Relaxed point defects in La2O3 (Ia-3)

Each is one defect in a periodic cell, named by the atoms that it adds and removes. Nearby atoms may have rearranged, and its site needn't be the most stable one. Unless it was free, the lattice is the bulk crystal's, which may come from another functional.

Ti in place of one La atom (La31O48Ti, charge -1), loosely relaxed in r2SCAN:
80
Lattice="0 0 -11.3795 0 11.3795 0 11.3795 0 0" pbc="T T T"
La 8.508 8.222 -11.35
La 2.744 3.136 -11.338
La 5.658 5.69 -11.347
La 5.658 11.31 -11.337
O 7.238 4.219 -10.231
O 1.585 7.216 -10.23
O 9.866 9.945 -10.224
O 4.758 9.513 -10.139
O 3.888 1.294 -10.033
O 10.114 1.644 -9.945
O 1.088 4.203 -9.946
O 6.898 7.211 -9.897
O 7.103 1.145 -9.805
O 4.175 4.468 -9.792
O 9.946 6.891 -9.782
O 1.624 10.368 -9.72
Ti 2.53 0.443 -8.987
La 0.029 8.554 -8.873
La 5.655 2.805 -8.824
La 8.865 0.009 -8.563
La 2.491 5.696 -8.549
La 8.204 5.686 -8.541
La 0.023 2.834 -8.291
La 5.654 8.567 -8.179
O 1.629 1.083 -7.461
O 9.932 4.521 -7.285
O 4.207 6.79 -7.3
O 7.196 10.238 -7.307
O 6.894 4.102 -7.186
O 1.129 7.261 -7.17
O 10.238 9.788 -7.185
O 4.715 1.804 -6.973
O 9.863 1.446 -6.882
O 1.588 4.201 -6.883
O 7.276 7.139 -6.836
O 4.365 9.682 -6.513
La 5.679 0.001 -5.732
La 2.9 2.506 -5.727
La 8.546 3.148 -5.709
La 5.68 5.657 -5.715
La 11.374 5.68 -5.707
La 2.869 8.177 -5.675
La 8.534 8.868 -5.713
La 0.035 11.332 -5.728
O 7.33 1.459 -4.495
O 4.085 4.2 -4.521
O 9.794 7.163 -4.534
O 1.573 9.886 -4.533
O 1.139 1.571 -4.316
O 10.199 4.117 -4.25
O 4.547 7.198 -4.2
O 6.918 9.771 -4.197
O 4.223 1.156 -4.089
O 7.147 4.522 -4.125
O 1.442 6.819 -4.065
O 9.959 10.244 -4.149
La 5.69 2.819 -3.172
La 0.002 8.542 -3.166
La 8.836 5.705 -2.86
La 2.512 11.373 -2.888
La 3.174 5.651 -2.832
La 8.212 11.371 -2.843
La 11.366 2.854 -2.567
La 5.684 8.531 -2.532
O 9.927 1.197 -1.6
O 1.438 4.512 -1.572
O 7.129 6.85 -1.572
O 4.218 10.229 -1.626
O 6.821 1.547 -1.46
O 10.173 7.31 -1.469
O 4.521 4.058 -1.432
O 1.152 9.821 -1.437
O 1.591 1.493 -1.283
O 9.775 4.255 -1.19
O 4.073 7.136 -1.174
O 7.266 9.923 -1.136
La 0.032 0.109 -0.006
La 8.481 2.539 -0.029
La 11.365 5.735 -0.036
La 2.903 8.867 -0.012

Ti in place of one La atom (La31O48Ti, atomic moments summing to 0.9 μB), loosely relaxed in r2SCAN:
80
Lattice="0 0 -11.3795 0 11.3795 0 11.3795 0 0" pbc="T T T"
La 8.624 2.418 -11.365
Ti 0.109 0.089 -11.284
La 2.819 3.148 -11.337
O 9.92 9.965 -10.332
O 4.153 1.469 -10.226
O 7.317 4.216 -10.222
O 1.592 7.208 -10.229
O 10.485 1.373 -10.057
O 1.336 10.467 -9.999
O 1.163 4.139 -9.908
O 6.867 7.291 -9.935
O 4.464 9.81 -9.92
O 7.222 1.148 -9.799
O 4.226 4.517 -9.794
O 9.943 6.896 -9.8
La 0.025 8.609 -8.953
La 5.73 2.847 -8.878
La 3.16 0.041 -8.566
La 8.953 11.322 -8.612
La 2.515 5.716 -8.532
La 8.229 5.701 -8.546
La 0.051 2.81 -8.228
La 5.681 8.543 -8.223
O 9.945 4.503 -7.306
O 4.233 6.855 -7.273
O 7.168 10.215 -7.31
O 1.476 1.15 -7.238
O 4.529 1.588 -7.167
O 6.87 4.103 -7.157
O 1.172 7.298 -7.16
O 10.255 9.794 -7.184
O 9.816 1.456 -6.923
O 1.6 4.21 -6.862
O 7.277 7.15 -6.866
O 4.077 9.93 -6.875
La 2.858 2.5 -5.663
La 8.556 3.157 -5.705
La 0.009 5.69 -5.692
La 5.697 5.685 -5.69
La 2.842 8.214 -5.672
La 8.54 8.857 -5.715
La 0.008 11.377 -5.687
La 5.694 11.373 -5.688
O 7.306 1.441 -4.524
O 4.114 4.217 -4.523
O 9.788 7.14 -4.53
O 1.59 9.928 -4.478
O 1.164 1.578 -4.168
O 10.228 4.071 -4.216
O 4.524 7.262 -4.225
O 6.859 9.776 -4.238
O 4.23 1.155 -4.074
O 7.16 4.514 -4.11
O 1.453 6.855 -4.08
O 9.923 10.215 -4.137
La 5.716 2.829 -3.163
La 11.364 8.567 -3.134
La 2.434 0.012 -2.766
La 3.17 5.668 -2.834
La 8.87 5.664 -2.847
La 8.253 11.354 -2.81
La 5.672 8.53 -2.52
La 11.336 2.767 -2.437
O 1.466 4.453 -1.568
O 7.151 6.849 -1.6
O 4.207 10.243 -1.583
O 9.977 1.048 -1.479
O 10.227 7.241 -1.465
O 6.908 1.576 -1.448
O 4.51 4.065 -1.448
O 1.057 9.904 -1.406
O 4.081 7.157 -1.161
O 7.255 9.91 -1.161
O 9.803 4.193 -1.134
O 1.39 1.321 -0.906
La 2.782 8.94 -0.053
La 0.01 5.687 -0.001
La 5.703 5.681 -0.007
La 8.578 8.244 -0.023
La 5.701 11.375 0.001

Ti in place of one La atom (La31O48Ti, charge +2, atomic moments summing to 0.9 μB), loosely relaxed in r2SCAN:
80
Lattice="0 0 -11.3795 0 11.3795 0 11.3795 0 0" pbc="T T T"
La 11.375 5.684 -11.376
Ti 11.22 0.216 -11.333
La 8.537 2.476 -11.35
La 2.816 3.153 -11.324
O 9.971 10.125 -10.473
O 4.143 1.469 -10.229
O 7.305 4.209 -10.23
O 1.586 7.206 -10.235
O 1.32 10.49 -10.204
O 10.546 1.408 -10.078
O 1.155 4.149 -9.899
O 6.872 7.299 -9.939
O 4.472 9.813 -9.92
O 7.221 1.166 -9.8
O 4.21 4.513 -9.807
O 9.942 6.96 -9.802
La 0.024 8.61 -8.99
La 5.709 2.862 -8.86
La 3.179 0.06 -8.561
La 8.915 11.335 -8.578
La 2.518 5.729 -8.52
La 8.224 5.717 -8.542
La 0.063 2.854 -8.184
La 5.679 8.541 -8.213
O 1.47 1.132 -7.253
O 9.94 4.522 -7.295
O 4.222 6.874 -7.265
O 7.182 10.227 -7.31
O 4.498 1.567 -7.18
O 6.869 4.116 -7.17
O 1.155 7.326 -7.184
O 10.25 9.804 -7.233
O 9.81 1.449 -6.94
O 1.584 4.214 -6.851
O 7.276 7.157 -6.866
O 4.072 9.94 -6.88
La 2.847 2.496 -5.652
La 8.543 3.166 -5.709
La 0.004 5.702 -5.695
La 5.688 5.686 -5.693
La 2.828 8.224 -5.673
La 8.54 8.86 -5.732
La 0.006 11.372 -5.685
La 5.681 11.374 -5.695
O 7.291 1.436 -4.522
O 4.113 4.2 -4.526
O 9.805 7.172 -4.506
O 1.59 9.945 -4.39
O 10.227 4.069 -4.205
O 4.503 7.254 -4.232
O 6.872 9.795 -4.239
O 4.199 1.141 -4.065
O 1.142 1.575 -4.142
O 7.156 4.508 -4.118
O 1.437 6.87 -4.079
O 9.913 10.225 -4.141
La 5.702 2.833 -3.171
La 11.319 8.525 -3.153
La 3.159 5.648 -2.86
La 8.854 5.658 -2.858
La 2.451 0.044 -2.758
La 8.208 11.322 -2.841
La 5.677 8.513 -2.55
La 11.334 2.794 -2.446
O 1.431 4.424 -1.587
O 7.164 6.864 -1.589
O 4.182 10.222 -1.584
O 10.211 7.226 -1.465
O 6.938 1.593 -1.449
O 4.5 4.067 -1.446
O 10.023 0.831 -1.311
O 1.001 9.86 -1.301
O 9.782 4.152 -1.151
O 4.093 7.139 -1.186
O 7.224 9.909 -1.18
O 1.263 1.298 -0.833
La 5.697 0.002 -0.007
La 5.698 5.682 -0.01
La 8.552 8.249 -0.048
La 2.899 8.854 -0.027

Ti in place of one La atom (La31O48Ti, charge +1), relaxed in HSE06:
80
Lattice="0 0 -11.3795 0 11.3795 0 11.3795 0 0" pbc="T T T"
La 8.503 2.514 -11.372
La 2.792 3.176 -11.357
La 5.683 5.674 -11.36
La 8.532 8.208 -11.365
La 5.674 11.306 -11.344
O 7.254 4.22 -10.222
O 1.589 7.187 -10.198
O 4.763 9.526 -10.179
O 9.885 9.936 -10.205
O 10.214 1.595 -9.911
O 1.145 4.126 -9.929
O 6.88 7.243 -9.893
O 7.117 1.147 -9.789
O 4.2 4.45 -9.775
O 9.944 6.887 -9.777
O 3.792 1.124 -9.745
O 1.715 10.371 -9.569
La 5.669 2.807 -8.789
La 0.023 8.533 -8.848
Ti 2.895 0 -8.537
La 8.88 0 -8.537
La 2.513 5.69 -8.538
La 8.197 5.69 -8.537
La 5.668 8.571 -8.285
La 0.022 2.846 -8.226
O 1.715 1.009 -7.506
O 9.944 4.493 -7.297
O 4.199 6.928 -7.299
O 7.116 10.233 -7.288
O 3.792 10.257 -7.328
O 6.88 4.137 -7.181
O 10.214 9.785 -7.163
O 1.145 7.253 -7.145
O 9.885 1.444 -6.869
O 4.765 1.855 -6.893
O 1.589 4.193 -6.877
O 7.254 7.16 -6.852
La 5.675 0.074 -5.73
La 2.905 2.527 -5.689
La 8.532 3.171 -5.71
La 5.684 5.707 -5.715
La 11.364 5.671 -5.694
La 2.793 8.204 -5.717
La 8.502 8.868 -5.702
La 0.016 11.328 -5.689
O 7.264 1.443 -4.558
O 4.084 4.239 -4.512
O 9.797 7.155 -4.526
O 1.606 9.904 -4.535
O 1.146 1.567 -4.28
O 4.506 7.316 -4.267
O 10.206 4.096 -4.233
O 6.843 9.805 -4.229
O 4.218 1.144 -4.085
O 7.142 4.529 -4.134
O 1.475 6.87 -4.148
O 9.945 10.238 -4.134
La 5.683 2.841 -3.179
La 11.37 8.536 -3.171
La 2.509 0.001 -2.848
La 8.183 0.001 -2.848
La 3.172 5.689 -2.847
La 8.851 5.689 -2.847
La 11.369 2.843 -2.523
La 5.682 8.539 -2.515
O 9.944 1.141 -1.56
O 7.141 6.851 -1.561
O 4.217 10.237 -1.609
O 6.842 1.575 -1.464
O 1.474 4.509 -1.547
O 10.206 7.282 -1.461
O 4.506 4.064 -1.426
O 1.146 9.813 -1.414
O 1.606 1.476 -1.159
O 9.797 4.225 -1.168
O 4.083 7.14 -1.183
O 7.264 9.937 -1.136
La 0.017 0.053 -0.006
La 11.365 5.708 0
La 2.906 8.853 -0.007

Ti in place of one La atom (La31O48Ti, charge -1), relaxed in HSE06:
80
Lattice="0 0 -11.3795 0 11.3795 0 11.3795 0 0" pbc="T T T"
La 5.665 5.677 -11.352
La 8.512 8.207 -11.356
La 2.745 3.148 -11.341
La 5.665 11.299 -11.334
O 7.24 4.216 -10.231
O 1.582 7.215 -10.227
O 9.863 9.942 -10.221
O 4.766 9.502 -10.148
O 3.88 1.307 -10.038
O 10.112 1.648 -9.946
O 1.098 4.21 -9.945
O 6.901 7.197 -9.908
O 7.1 1.145 -9.801
O 4.181 4.473 -9.791
O 9.943 6.887 -9.784
O 1.62 10.38 -9.728
Ti 2.512 0.463 -9.001
La 0.024 8.548 -8.877
La 5.653 2.807 -8.824
La 8.874 0.009 -8.558
La 2.494 5.701 -8.543
La 8.196 5.683 -8.54
La 0.021 2.842 -8.289
La 5.652 8.564 -8.175
O 1.62 1.101 -7.468
O 9.932 4.528 -7.284
O 4.212 6.786 -7.291
O 7.197 10.234 -7.304
O 6.889 4.107 -7.181
O 1.134 7.262 -7.168
O 10.236 9.786 -7.18
O 4.715 1.808 -6.969
O 9.864 1.451 -6.881
O 1.587 4.208 -6.882
O 7.279 7.137 -6.838
O 4.369 9.669 -6.514
La 2.904 2.511 -5.722
La 8.546 3.164 -5.71
La 5.69 5.663 -5.707
La 11.375 5.68 -5.708
La 2.876 8.171 -5.674
La 8.53 8.868 -5.706
La 0.029 11.333 -5.723
La 5.67 11.378 -5.737
O 7.331 1.466 -4.497
O 4.093 4.208 -4.522
O 9.798 7.157 -4.534
O 1.572 9.888 -4.532
O 1.139 1.569 -4.311
O 10.202 4.119 -4.249
O 4.547 7.195 -4.198
O 6.915 9.769 -4.196
O 4.221 1.158 -4.087
O 7.152 4.521 -4.12
O 1.444 6.819 -4.064
O 9.954 10.239 -4.15
La 5.687 2.818 -3.179
La 0.001 8.539 -3.173
La 8.844 5.704 -2.862
La 2.506 11.375 -2.882
La 3.18 5.651 -2.834
La 8.201 11.372 -2.847
La 11.363 2.858 -2.56
La 5.693 8.521 -2.528
O 9.924 1.199 -1.602
O 1.436 4.518 -1.569
O 7.135 6.843 -1.572
O 4.222 10.218 -1.629
O 6.823 1.55 -1.464
O 10.178 7.303 -1.47
O 4.521 4.06 -1.439
O 1.151 9.823 -1.44
O 1.579 1.497 -1.281
O 9.772 4.256 -1.188
O 4.081 7.129 -1.174
O 7.266 9.914 -1.138
La 0.027 0.108 -0.008
La 8.475 2.53 -0.027
La 11.362 5.733 -0.032
La 2.908 8.864 -0.014

Ti in place of one La atom (La31O48Ti, atomic moments summing to 0.9 μB), relaxed in HSE06:
80
Lattice="0 0 -11.3795 0 11.3795 0 11.3795 0 0" pbc="T T T"
La 8.519 2.51 -11.378
La 5.681 5.674 -11.375
La 8.537 8.207 -11.368
La 0.062 0.04 -11.338
La 2.815 3.151 -11.344
La 2.876 8.898 -11.345
La 5.65 11.35 -11.339
O 7.261 4.229 -10.228
O 1.596 7.169 -10.206
O 9.863 9.934 -10.216
O 4.658 9.686 -10.04
O 3.817 1.253 -9.925
O 10.217 1.595 -9.908
O 1.153 4.115 -9.928
O 6.853 7.264 -9.909
O 7.125 1.156 -9.793
O 4.208 4.483 -9.784
O 9.933 6.878 -9.789
O 1.646 10.32 -9.66
La 0.057 8.57 -8.864
La 5.652 2.804 -8.82
Ti 3.08 0.002 -8.538
La 2.508 5.689 -8.536
La 8.194 5.691 -8.538
La 8.882 11.378 -8.538
La 5.65 8.574 -8.262
La 0.054 2.809 -8.209
O 1.646 1.061 -7.414
O 9.933 4.503 -7.285
O 4.208 6.896 -7.293
O 7.123 10.222 -7.287
O 6.852 4.114 -7.169
O 10.215 9.785 -7.166
O 3.818 10.126 -7.151
O 1.152 7.264 -7.146
O 4.658 1.691 -7.04
O 9.861 1.445 -6.859
O 1.594 4.21 -6.866
O 7.26 7.153 -6.85
La 5.651 0.03 -5.738
La 2.879 2.481 -5.73
La 8.537 3.174 -5.707
La 5.683 5.707 -5.701
La 11.374 5.677 -5.694
La 2.816 8.229 -5.732
La 8.516 8.87 -5.695
La 0.062 11.34 -5.736
O 7.252 1.448 -4.556
O 4.097 4.235 -4.526
O 9.797 7.152 -4.527
O 1.601 9.901 -4.515
O 1.153 1.565 -4.27
O 4.512 7.311 -4.257
O 10.21 4.101 -4.231
O 6.84 9.795 -4.226
O 4.22 1.143 -4.107
O 7.147 4.532 -4.122
O 1.465 6.861 -4.131
O 9.934 10.226 -4.131
La 5.679 2.843 -3.19
La 11.375 8.543 -3.175
La 2.509 0.001 -2.847
La 8.187 0 -2.845
La 3.165 5.688 -2.85
La 8.86 5.69 -2.846
La 11.375 2.838 -2.521
La 5.675 8.538 -2.505
O 9.935 1.154 -1.564
O 1.465 4.519 -1.566
O 7.145 6.85 -1.574
O 4.217 10.237 -1.587
O 6.841 1.588 -1.467
O 10.21 7.279 -1.463
O 4.512 4.068 -1.439
O 1.151 9.816 -1.425
O 1.599 1.479 -1.179
O 9.798 4.228 -1.167
O 4.093 7.143 -1.172
O 7.25 9.931 -1.137
La 11.375 5.703 0

Mn in place of one La atom (La31MnO48, charge +2, atomic moments summing to 1.9 μB), relaxed in r2SCAN:
80
Lattice="0 0 -11.3795 0 11.3795 0 11.3795 0 0" pbc="T T T"
La 5.689 5.675 -11.359
La 8.539 8.212 -11.367
La 5.711 11.276 -11.374
O 7.264 4.217 -10.222
O 1.597 7.204 -10.191
O 4.833 9.453 -10.245
O 9.898 9.93 -10.204
O 10.206 1.597 -9.922
O 1.14 4.134 -9.942
O 6.904 7.226 -9.886
O 7.102 1.143 -9.797
O 4.202 4.422 -9.779
O 9.959 6.884 -9.78
O 3.682 1.006 -9.623
O 1.735 10.418 -9.517
La 5.708 2.83 -8.769
La 0.007 8.507 -8.833
La 2.524 5.683 -8.542
La 8.226 5.686 -8.54
Mn 2.809 11.376 -8.545
La 8.869 11.373 -8.543
La 0.009 2.86 -8.25
La 5.709 8.541 -8.316
O 1.741 0.958 -7.572
O 3.682 10.36 -7.478
O 9.958 4.484 -7.302
O 4.201 6.949 -7.306
O 7.101 10.226 -7.287
O 6.906 4.139 -7.196
O 10.207 9.773 -7.163
O 1.14 7.235 -7.14
O 9.896 1.438 -6.881
O 1.596 4.167 -6.889
O 7.262 7.153 -6.86
O 4.833 1.909 -6.843
La 5.713 0.089 -5.706
La 2.933 2.54 -5.679
La 8.541 3.156 -5.712
La 5.688 5.693 -5.726
La 11.366 5.654 -5.689
La 2.777 8.168 -5.692
La 8.506 8.846 -5.702
La -0.001 11.311 -5.676
O 7.281 1.428 -4.564
O 4.085 4.234 -4.512
O 9.801 7.146 -4.522
O 1.62 9.895 -4.549
O 1.153 1.561 -4.299
O 4.51 7.303 -4.271
O 10.2 4.087 -4.236
O 1.488 6.865 -4.155
O 6.853 9.803 -4.23
O 4.23 1.135 -4.082
O 7.14 4.521 -4.144
O 9.959 10.23 -4.129
La 5.692 2.839 -3.173
La 11.375 8.526 -3.159
La 3.181 5.685 -2.85
La 2.518 11.373 -2.853
La 8.207 11.375 -2.852
La 8.838 5.683 -2.849
La 11.373 2.842 -2.543
La 5.69 8.531 -2.53
O 9.957 1.138 -1.574
O 1.488 4.502 -1.551
O 7.14 6.851 -1.559
O 4.229 10.235 -1.621
O 6.849 1.561 -1.473
O 10.2 7.284 -1.466
O 4.507 4.065 -1.433
O 1.151 9.807 -1.406
O 1.62 1.474 -1.157
O 9.804 4.224 -1.178
O 4.085 7.135 -1.191
O 7.283 9.94 -1.142
La 0.001 0.058 -0.026
La 8.503 2.523 -0.004
La 2.777 3.198 -0.007
La 11.37 5.716 -0.015
La 2.93 8.829 -0.028

Mn in place of one La atom (La31MnO48, atomic moments summing to 3.8 μB), loosely relaxed in r2SCAN:
80
Lattice="0 0 -11.3795 0 11.3795 0 11.3795 0 0" pbc="T T T"
La 0.092 0.082 -11.343
La 5.672 5.714 -11.345
La 8.526 8.224 -11.332
La 2.935 8.939 -11.328
La 5.679 11.326 -11.325
O 7.227 4.19 -10.209
O 1.61 7.256 -10.181
O 9.921 9.93 -10.206
O 3.931 1.34 -10.122
O 4.829 9.512 -10.119
O 10.193 1.622 -9.916
O 1.14 4.122 -9.925
O 6.925 7.187 -9.883
O 7.133 1.15 -9.78
O 4.202 4.486 -9.791
O 9.97 6.883 -9.715
O 1.818 10.757 -9.688
La 5.643 2.797 -8.874
La 0.041 8.55 -8.841
Mn 2.905 0.572 -8.663
La 2.5 5.683 -8.522
La 8.196 5.662 -8.525
La 8.883 11.369 -8.545
La 11.362 2.848 -8.215
La 5.673 8.526 -8.177
O 1.52 1.07 -7.423
O 4.216 1.403 -7.414
O 9.903 4.495 -7.257
O 4.207 6.768 -7.276
O 7.192 10.215 -7.302
O 1.126 7.257 -7.15
O 10.232 9.764 -7.163
O 6.788 3.992 -7.137
O 1.561 4.202 -6.852
O 9.831 1.433 -6.85
O 7.29 7.099 -6.825
O 4.312 9.69 -6.591
La 5.655 11.325 -5.766
La 2.83 2.478 -5.73
La 8.534 3.139 -5.667
La 5.676 5.655 -5.681
La 11.358 5.69 -5.672
La 2.862 8.173 -5.664
La 8.532 8.851 -5.691
La 0.029 11.317 -5.717
O 7.271 1.451 -4.529
O 4.083 4.178 -4.544
O 9.785 7.157 -4.491
O 1.58 9.891 -4.503
O 1.144 1.577 -4.295
O 4.215 1.154 -4.184
O 10.2 4.109 -4.211
O 4.544 7.211 -4.189
O 6.86 9.798 -4.234
O 7.142 4.505 -4.084
O 1.436 6.824 -4.058
O 9.94 10.22 -4.126
La 5.68 2.806 -3.177
La 0.003 8.54 -3.134
La 2.524 11.372 -2.87
La 3.179 5.679 -2.83
La 8.841 5.691 -2.821
La 8.206 11.377 -2.849
La 11.372 2.85 -2.527
La 5.684 8.545 -2.511
O 9.943 1.172 -1.574
O 1.454 4.532 -1.557
O 7.139 6.867 -1.553
O 4.233 10.256 -1.609
O 6.839 1.559 -1.456
O 4.523 4.087 -1.446
O 10.191 7.292 -1.424
O 1.169 9.826 -1.4
O 1.612 1.499 -1.231
O 9.801 4.248 -1.136
O 4.071 7.175 -1.149
O 7.298 9.923 -1.148
La 8.514 2.513 -0.012
La 2.825 3.172 -0.004
La 0.012 5.726 -0.001

Mn in place of one La atom (La31MnO48, charge -2, atomic moments summing to 4.1 μB), relaxed in r2SCAN:
80
Lattice="0 0 -11.3795 0 11.3795 0 11.3795 0 0" pbc="T T T"
La 8.533 2.506 -11.371
La 5.672 5.726 -11.355
La 11.375 5.697 -11.363
La 8.539 8.217 -11.357
La 0.045 0.024 -11.323
La 2.879 8.898 -11.322
La 5.674 11.372 -11.347
O 4.327 1.659 -10.514
O 7.276 4.236 -10.24
O 1.599 7.163 -10.201
O 9.823 9.926 -10.204
O 4.76 9.549 -10.124
O 10.221 1.584 -9.894
O 1.137 4.103 -9.913
O 6.895 7.256 -9.886
O 7.186 1.141 -9.779
O 4.207 4.575 -9.78
O 9.935 6.849 -9.794
O 1.519 10.274 -9.713
La 5.654 2.808 -8.894
La 0.046 8.564 -8.795
La 2.482 5.669 -8.527
La 8.207 5.695 -8.533
La 8.852 11.365 -8.517
La 0.039 2.796 -8.194
La 5.638 8.578 -8.223
Mn 2.529 10.825 -8.041
O 1.524 1.1 -7.303
O 9.935 4.491 -7.275
O 4.173 6.879 -7.294
O 7.111 10.232 -7.276
O 6.898 4.164 -7.18
O 1.09 7.162 -7.136
O 10.116 9.743 -7.146
O 9.823 1.431 -6.85
O 4.77 1.862 -6.947
O 3.998 10.002 -6.901
O 1.587 4.179 -6.838
O 7.239 7.157 -6.839
La 5.635 0.038 -5.745
La 2.874 2.469 -5.725
La 8.507 3.151 -5.722
La 11.364 5.642 -5.669
La 5.645 5.679 -5.735
La 2.761 8.247 -5.744
La 8.487 8.848 -5.674
La 0.066 11.277 -5.735
O 7.265 1.463 -4.544
O 4.071 4.232 -4.526
O 9.763 7.119 -4.507
O 1.585 9.878 -4.418
O 4.526 7.3 -4.252
O 1.145 1.55 -4.236
O 10.17 4.069 -4.218
O 6.825 9.813 -4.232
O 4.21 1.143 -4.07
O 7.122 4.534 -4.125
O 1.426 6.851 -4.11
O 9.917 10.176 -4.101
La 5.677 2.839 -3.18
La 11.364 8.526 -3.138
La 8.212 0.006 -2.862
La 3.167 5.715 -2.865
La 8.832 5.67 -2.832
La 2.499 11.377 -2.818
La 11.373 2.821 -2.525
La 5.671 8.562 -2.516
O 9.938 1.144 -1.558
O 1.439 4.546 -1.622
O 7.135 6.856 -1.575
O 4.214 10.232 -1.605
O 6.898 1.601 -1.493
O 4.545 4.167 -1.49
O 10.194 7.257 -1.449
O 1.132 9.798 -1.402
O 1.575 1.484 -1.158
O 9.792 4.219 -1.155
O 4.075 7.172 -1.173
O 7.324 9.913 -1.204
La 2.869 3.186 -0.016

Mn in place of one La atom (La31MnO48, charge -1, atomic moments summing to 4.7 μB), loosely relaxed in r2SCAN:
80
Lattice="0 0 -11.3795 0 11.3795 0 11.3795 0 0" pbc="T T T"
La 2.82 3.144 -11.364
Mn 0.204 0.195 -11.184
O 4.144 1.467 -10.222
O 7.298 4.214 -10.232
O 1.592 7.186 -10.227
O 9.727 9.843 -10.178
O 10.378 1.483 -9.988
O 1.17 4.133 -9.914
O 6.841 7.266 -9.935
O 4.51 9.806 -9.917
O 1.403 10.368 -9.895
O 7.195 1.155 -9.801
O 4.231 4.521 -9.799
O 9.931 6.836 -9.81
La 5.713 2.839 -8.88
La 11.374 8.6 -8.942
La 3.155 0.018 -8.57
La 8.214 5.691 -8.559
La 8.921 11.345 -8.591
La 2.511 5.705 -8.542
La 0.028 2.811 -8.236
La 5.687 8.541 -8.224
O 9.926 4.506 -7.308
O 4.232 6.852 -7.283
O 7.156 10.213 -7.297
O 1.473 1.157 -7.247
O 4.529 1.584 -7.161
O 6.861 4.1 -7.162
O 1.159 7.288 -7.168
O 10.249 9.796 -7.154
O 9.812 1.465 -6.879
O 1.594 4.22 -6.86
O 7.27 7.144 -6.865
O 4.081 9.914 -6.875
La 2.847 2.501 -5.677
La 8.549 3.158 -5.704
La 5.685 5.676 -5.705
La 11.374 5.684 -5.71
La 2.832 8.204 -5.689
La 8.538 8.858 -5.715
La 0 11.377 -5.685
La 5.682 11.363 -5.699
O 7.276 1.446 -4.552
O 4.105 4.219 -4.529
O 9.771 7.13 -4.55
O 1.581 9.92 -4.545
O 6.841 9.764 -4.254
O 1.163 1.579 -4.195
O 10.221 4.086 -4.233
O 4.525 7.261 -4.237
O 4.224 1.149 -4.093
O 7.15 4.516 -4.122
O 1.451 6.831 -4.114
O 9.911 10.205 -4.13
La 5.698 2.822 -3.176
La 11.378 8.54 -3.164
La 8.868 5.667 -2.853
La 3.167 5.677 -2.841
La 2.446 11.364 -2.782
La 8.226 11.371 -2.842
La 11.352 2.79 -2.47
La 5.678 8.531 -2.523
O 9.848 1.205 -1.666
O 1.47 4.501 -1.576
O 7.138 6.832 -1.617
O 4.237 10.239 -1.587
O 6.844 1.57 -1.461
O 4.513 4.075 -1.467
O 10.214 7.249 -1.482
O 1.208 9.72 -1.538
O 4.094 7.149 -1.169
O 7.263 9.9 -1.178
O 9.802 4.227 -1.141
O 1.489 1.391 -1.01
La 8.608 2.439 -0.016
La 0.007 5.694 -0.009
La 5.693 5.674 -0.017
La 8.551 8.219 -0.011
La 2.799 8.912 -0.038
La 5.705 11.37 -0.004

Mn in place of one La atom (La31MnO48, charge +1, atomic moments summing to 2.9 μB), loosely relaxed in r2SCAN:
80
Lattice="0 0 -11.3795 0 11.3795 0 11.3795 0 0" pbc="T T T"
La 5.698 11.377 -11.378
La 8.559 2.448 -11.337
La 2.813 3.139 -11.325
Mn 11.274 0.191 -11.18
O 9.993 10.176 -10.482
O 4.147 1.48 -10.223
O 7.306 4.222 -10.218
O 1.577 7.22 -10.241
O 1.211 10.633 -10.094
O 10.54 1.401 -10.028
O 6.877 7.311 -9.96
O 1.151 4.154 -9.916
O 4.467 9.85 -9.919
O 7.217 1.175 -9.773
O 4.2 4.512 -9.819
O 9.944 6.984 -9.82
La 0.044 8.648 -8.995
La 5.705 2.868 -8.857
La 3.143 0.064 -8.576
La 8.224 5.729 -8.552
La 8.909 11.334 -8.569
La 2.504 5.729 -8.539
La 0.073 2.844 -8.198
La 5.67 8.554 -8.236
O 9.938 4.511 -7.322
O 4.225 6.863 -7.292
O 7.174 10.221 -7.311
O 1.474 1.164 -7.22
O 4.503 1.58 -7.167
O 6.869 4.127 -7.169
O 1.151 7.321 -7.209
O 10.23 9.789 -7.235
O 9.789 1.457 -6.959
O 1.592 4.208 -6.867
O 7.258 7.163 -6.882
O 4.083 9.935 -6.895
La 8.543 3.159 -5.71
La 5.688 5.685 -5.697
La 11.374 5.678 -5.713
La 2.833 8.21 -5.709
La 8.534 8.851 -5.725
La 5.681 11.37 -5.69
La 11.374 11.378 -5.693
La 2.846 2.485 -5.632
O 9.758 7.101 -4.569
O 1.586 9.948 -4.573
O 7.307 1.433 -4.515
O 4.11 4.206 -4.514
O 10.223 4.03 -4.204
O 4.515 7.255 -4.231
O 6.884 9.795 -4.22
O 4.212 1.128 -4.084
O 1.131 1.549 -4.11
O 7.147 4.499 -4.119
O 1.453 6.813 -4.14
O 9.911 10.23 -4.142
La 5.7 2.815 -3.167
La 11.371 8.505 -3.203
La 8.865 5.635 -2.869
La 3.161 5.664 -2.849
La 2.425 11.312 -2.782
La 8.244 11.325 -2.812
La 5.683 8.521 -2.537
La 11.327 2.733 -2.39
O 1.335 9.559 -1.662
O 1.436 4.399 -1.587
O 7.178 6.863 -1.587
O 4.252 10.26 -1.587
O 10.208 7.217 -1.493
O 6.95 1.596 -1.446
O 4.5 4.062 -1.45
O 10.034 0.851 -1.22
O 4.106 7.15 -1.165
O 7.25 9.906 -1.173
O 9.791 4.149 -1.132
O 1.238 1.237 -0.75
La 8.568 8.242 -0.072
La 2.829 8.895 -0.08
La 0.003 5.705 -0.018
La 5.697 5.678 -0.016
